Relaxed structures: Pnnm OsAs2(010) on R-3c Al2O3(11-23)

5 cells of OsAs2(010) on 2 of Al2O3(11-23), with [10-2] along [1-100]; the film is strained by +2.5% and −3.4% in the plane and +0.0% along its normal. The learned potential PET-MAD placed the film on the substrate, for up to three pairs of terminations. DFT then relaxed up to 6 Å on each side of the interface, with the rest of the substrate held and the rest of the film rigid, and the same atoms of each slab alone.

The interface (64 Al, 80 As, 96 O and 40 Os atoms), relaxed in r2SCAN+rVV10:
280
Lattice="2.2049 7.9246 0 -10.229 0 0 0 0 56" pbc="T T F"
Al -5.813 0.337 7.53
Al -0.699 0.337 7.53
O -7.489 0.616 7.54
O -2.375 0.616 7.54
O -6.798 3.357 7.7
O -1.683 3.357 7.7
O -6.132 5.739 7.725
O -1.018 5.739 7.725
O -4.039 3.881 7.811
O 1.076 3.881 7.811
Al -7.748 4.957 7.885
Al -2.634 4.957 7.885
O -9.819 1.463 8.038
O -4.705 1.463 8.038
Al -8.183 2.3 8.025
Al -3.068 2.3 8.025
O -3.515 6.601 7.957
O 1.599 6.601 7.957
Al -5.519 4.222 8.716
Al -0.405 4.222 8.716
Al -5.453 6.993 8.738
Al -0.339 6.993 8.738
O -7.453 4.918 9.709
O -2.339 4.918 9.709
O -6.737 7.645 9.846
O -1.623 7.645 9.846
Al -4.86 1.388 9.898
Al 0.255 1.388 9.898
O -8.221 2.165 9.867
O -3.106 2.165 9.867
O -6.328 0.231 9.971
O -1.214 0.231 9.971
O -4.831 5.72 10.012
O 0.283 5.72 10.012
Al -8.204 6.515 10.091
Al -3.09 6.515 10.091
O -5.661 3.009 10.185
O -0.547 3.009 10.185
Al -7.439 3.528 10.854
Al -2.324 3.528 10.854
Al -7.76 0.737 11.082
Al -2.645 0.737 11.082
O -9.59 1.24 11.747
O -4.476 1.24 11.747
O -8.905 4.016 11.905
O -3.791 4.016 11.905
Al -4.905 5.634 11.906
Al 0.209 5.634 11.906
O -8.23 6.443 11.905
O -3.115 6.443 11.905
O -7.023 2.07 12.139
O -1.909 2.07 12.139
Al -5.233 2.879 12.138
Al -0.119 2.879 12.138
O -6.348 4.497 12.139
O -1.233 4.497 12.139
O -5.673 7.27 12.308
O -0.558 7.27 12.308
Al -7.463 7.768 12.946
Al -2.348 7.768 12.946
Al -7.79 5.013 13.178
Al -2.676 5.013 13.178
O -4.466 5.512 13.816
O 0.649 5.512 13.816
O -5.995 0.361 13.985
O -0.881 0.361 13.985
Al -7.11 1.978 13.986
Al -1.996 1.978 13.986
O -5.32 2.788 13.985
O -0.206 2.788 13.985
O -8.553 0.841 14.22
O -3.438 0.841 14.22
O -7.023 6.339 14.22
O -1.909 6.339 14.22
Al -5.233 7.148 14.219
Al -0.119 7.148 14.219
O -7.878 3.615 14.388
O -2.763 3.615 14.388
Al -4.553 4.113 15.026
Al 0.561 4.113 15.026
Al -4.881 1.358 15.259
Al 0.234 1.358 15.259
O -6.671 1.856 15.897
O -1.556 1.856 15.897
O -5.995 4.63 16.066
O -0.881 4.63 16.066
Al -7.11 6.247 16.067
Al -1.996 6.247 16.067
O -5.32 7.057 16.066
O -0.206 7.057 16.066
O -9.228 2.683 16.3
O -4.114 2.683 16.3
Al -7.438 3.492 16.299
Al -2.323 3.492 16.299
O -8.553 5.11 16.3
O -3.438 5.11 16.3
O -7.878 7.884 16.469
O -2.763 7.884 16.469
Al -6.758 0.457 17.107
Al -1.643 0.457 17.107
Al -4.881 5.627 17.34
Al 0.234 5.627 17.34
O -6.671 6.125 17.978
O -1.556 6.125 17.978
O -8.2 0.974 18.147
O -3.086 0.974 18.147
Al -9.315 2.592 18.147
Al -4.201 2.592 18.147
O -7.525 3.401 18.147
O -2.411 3.401 18.147
O -5.632 1.446 18.389
O -0.533 1.448 18.397
O -4.083 6.946 18.38
O 1 6.958 18.386
Al -7.436 7.767 18.415
Al -2.308 7.768 18.42
O -4.961 4.226 18.53
O 0.151 4.231 18.55
Al -6.792 4.734 19.191
Al -1.645 4.718 19.187
Al -1.989 1.931 19.439
Al -7.103 1.954 19.418
O -8.871 2.462 20.087
O -3.759 2.479 20.075
O -3.087 5.25 20.245
O -8.221 5.267 20.214
Al -4.167 6.847 20.2
Al 0.939 6.851 20.234
O -7.543 7.696 20.283
O -2.367 7.697 20.348
O -6.32 3.276 20.41
O -1.216 3.281 20.415
Al -4.569 4.111 20.379
Al 0.596 4.102 20.449
O -5.63 5.741 20.421
O -0.525 5.744 20.466
O -7.131 0.537 20.57
O -2.116 0.509 20.702
Al -8.991 1.161 21.45
Al -3.896 1.286 21.449
Al -7.002 6.308 21.542
Al -1.893 6.261 21.548
Al -1.228 3.158 22.228
O -4.704 3.951 22.179
O -3.707 6.708 22.22
O -0.237 1.591 22.333
Al -6.35 3.168 22.264
O 0.401 4.051 22.258
O 1.372 6.723 22.276
Al -6.789 0.435 22.382
Al -1.59 0.456 22.525
O -5.349 1.49 22.462
O -7.718 2.039 22.564
O -2.635 2.006 22.638
O -7.156 4.819 22.586
O -6.219 7.573 22.552
O -2.025 4.761 22.706
Al -3.717 5.075 22.942
O -1.141 7.381 22.974
Al 1.416 5.124 23.179
As -9.121 2.424 24.779
As -1.624 7.323 24.789
As -6.544 3.917 24.989
As -1.298 0.803 25.067
As -4.129 5.546 25.208
Os -8.765 4.627 25.774
Os -3.513 1.541 25.906
Os -1.017 3.1 25.944
Os -3.803 7.87 25.909
Os -6.292 6.235 25.975
As -0.668 5.479 26.506
As -8.2 0.727 26.609
As 1.74 7.032 26.636
As -5.711 2.318 26.689
As -3.184 3.868 26.713
As -3.086 0.752 28.078
As -0.588 2.312 28.1
As -8.331 3.885 28.062
As -5.872 5.487 28.136
As -3.379 7.081 28.09
Os -1.199 6.348 28.843
Os -8.641 1.553 28.914
Os -6.16 3.121 28.946
Os -3.662 4.729 28.933
Os 1.285 7.872 28.915
As -6.479 0.802 29.749
As -3.982 2.396 29.749
As -1.486 3.994 29.737
As 0.987 5.538 29.724
As -6.768 7.154 29.754
As -1.37 0.785 31.176
As -9.112 2.37 31.176
As -6.625 3.954 31.176
As -4.138 5.539 31.176
As -1.652 7.124 31.176
Os -3.532 1.566 32.006
Os -1.045 3.151 32.006
Os -8.787 4.736 32.006
Os -6.3 6.32 32.006
Os -3.814 7.905 32.006
As -8.191 0.754 32.831
As -5.704 2.339 32.831
As -3.217 3.924 32.831
As -0.731 5.509 32.831
As 1.756 7.094 32.831
As -3.078 0.754 34.276
As -0.591 2.339 34.276
As -8.333 3.924 34.276
As -5.846 5.509 34.276
As -3.36 7.094 34.276
Os -8.648 1.566 35.102
Os -6.161 3.151 35.102
Os -3.675 4.736 35.102
Os -1.188 6.321 35.102
Os 1.299 7.906 35.102
As -6.482 0.788 35.932
As -3.996 2.373 35.932
As -1.509 3.957 35.932
As 0.978 5.542 35.932
As -6.764 7.127 35.932
As -1.37 0.785 37.373
As -9.112 2.37 37.373
As -6.625 3.954 37.373
As -4.138 5.539 37.373
As -1.652 7.124 37.373
Os -3.532 1.566 38.202
Os -1.045 3.151 38.202
Os -8.787 4.736 38.202
Os -6.3 6.32 38.202
Os -3.814 7.905 38.202
As -8.191 0.754 39.028
As -5.704 2.339 39.028
As -3.217 3.924 39.028
As -0.731 5.509 39.028
As 1.756 7.094 39.028
As -3.078 0.754 40.472
As -0.591 2.339 40.472
As -8.333 3.924 40.472
As -5.846 5.509 40.472
As -3.36 7.094 40.472
Os -8.648 1.566 41.298
Os -6.161 3.151 41.298
Os -3.675 4.736 41.298
Os -1.188 6.321 41.298
Os 1.299 7.906 41.298
As -6.482 0.788 42.128
As -3.996 2.373 42.128
As -1.509 3.957 42.128
As 0.978 5.542 42.128
As -6.764 7.127 42.128
As -1.372 0.815 43.549
As -9.115 2.4 43.549
As -6.628 3.985 43.549
As -4.141 5.569 43.549
As -1.654 7.154 43.549
Os -3.532 1.553 44.384
Os -1.045 3.138 44.384
Os -8.788 4.723 44.384
Os -6.301 6.308 44.384
Os -3.814 7.893 44.384
As -8.208 0.747 45.19
As -5.721 2.332 45.19
As -3.234 3.917 45.19
As -0.747 5.502 45.19
As 1.74 7.087 45.19
As -3.066 0.717 46.683
As -0.58 2.302 46.683
As -8.322 3.887 46.683
As -5.835 5.472 46.683
As -3.348 7.057 46.683
Os -8.607 1.492 47.359
Os -6.12 3.077 47.359
Os -3.634 4.662 47.359
Os -1.147 6.247 47.359
Os 1.34 7.832 47.359
As -6.457 0.839 48.387
As -3.97 2.424 48.387
As -1.483 4.008 48.387
As 1.003 5.593 48.387
As -6.739 7.178 48.387

The strained slab of Pnnm OsAs2(010) alone (80 As and 40 Os atoms), relaxed in r2SCAN+rVV10:
120
Lattice="2.2049 7.9246 0 -10.229 0 0 0 0 38.4" pbc="T T F"
As -1.476 0.898 7.449
As -9.218 2.483 7.449
As -6.731 4.068 7.449
As -4.244 5.653 7.449
As -1.758 7.238 7.449
Os -3.637 1.554 8.494
Os -1.15 3.139 8.494
Os -8.892 4.724 8.494
Os -6.405 6.309 8.494
Os -3.919 7.894 8.494
As -8.337 0.799 9.154
As -5.851 2.384 9.154
As -3.364 3.969 9.154
As -0.877 5.554 9.154
As 1.61 7.139 9.154
As -3.227 0.789 10.647
As -0.74 2.374 10.647
As -8.482 3.959 10.647
As -5.995 5.544 10.647
As -3.509 7.129 10.647
Os -1.047 0.027 11.459
Os -8.789 1.612 11.459
Os -6.302 3.197 11.459
Os -3.816 4.782 11.459
Os -1.329 6.367 11.459
As -6.614 0.868 12.29
As -4.127 2.453 12.29
As -1.641 4.038 12.29
As 0.846 5.623 12.29
As -6.896 7.208 12.29
As -1.504 0.84 13.722
As -9.246 2.425 13.722
As -6.759 4.01 13.722
As -4.272 5.594 13.722
As -1.786 7.179 13.722
Os -6.153 0.036 14.552
Os -3.666 1.621 14.552
Os -1.179 3.206 14.552
Os 1.308 4.791 14.552
Os -6.435 6.375 14.552
As -8.325 0.809 15.377
As -5.838 2.394 15.377
As -3.352 3.979 15.377
As -0.865 5.564 15.377
As 1.622 7.149 15.377
As -3.212 0.809 16.822
As -0.725 2.394 16.822
As -8.467 3.979 16.822
As -5.981 5.564 16.822
As -3.494 7.149 16.822
Os -1.04 0.037 17.648
Os -8.782 1.621 17.648
Os -6.296 3.206 17.648
Os -3.809 4.791 17.648
Os -1.322 6.376 17.648
As -6.616 0.843 18.478
As -4.13 2.428 18.478
As -1.643 4.013 18.478
As 0.844 5.597 18.478
As -6.898 7.182 18.478
As -1.504 0.84 19.919
As -9.246 2.425 19.919
As -6.759 4.01 19.919
As -4.272 5.594 19.919
As -1.786 7.179 19.919
Os -6.153 0.036 20.748
Os -3.666 1.621 20.748
Os -1.179 3.206 20.748
Os 1.308 4.791 20.748
Os -6.435 6.375 20.748
As -8.325 0.809 21.573
As -5.838 2.394 21.573
As -3.352 3.979 21.573
As -0.865 5.564 21.573
As 1.622 7.149 21.573
As -3.212 0.809 23.018
As -0.725 2.394 23.018
As -8.467 3.979 23.018
As -5.981 5.564 23.018
As -3.494 7.149 23.018
Os -1.04 0.037 23.844
Os -8.782 1.621 23.844
Os -6.296 3.206 23.844
Os -3.809 4.791 23.844
Os -1.322 6.376 23.844
As -6.616 0.843 24.674
As -4.13 2.428 24.674
As -1.643 4.013 24.674
As 0.844 5.597 24.674
As -6.898 7.182 24.674
As -1.506 0.87 26.095
As -9.249 2.455 26.095
As -6.762 4.04 26.095
As -4.275 5.625 26.095
As -1.788 7.209 26.095
Os -6.153 0.023 26.93
Os -3.666 1.608 26.93
Os -1.179 3.193 26.93
Os 1.307 4.778 26.93
Os -6.435 6.363 26.93
As -8.342 0.802 27.736
As -5.855 2.387 27.736
As -3.368 3.972 27.736
As -0.881 5.557 27.736
As 1.605 7.142 27.736
As -3.2 0.772 29.229
As -0.714 2.357 29.229
As -8.456 3.942 29.229
As -5.969 5.527 29.229
As -3.482 7.112 29.229
Os -8.741 1.547 29.905
Os -6.255 3.132 29.905
Os -3.768 4.717 29.905
Os -1.281 6.302 29.905
Os 1.206 7.887 29.905
As -6.591 0.894 30.933
As -4.104 2.479 30.933
As -1.618 4.064 30.933
As 0.869 5.648 30.933
As -6.873 7.233 30.933
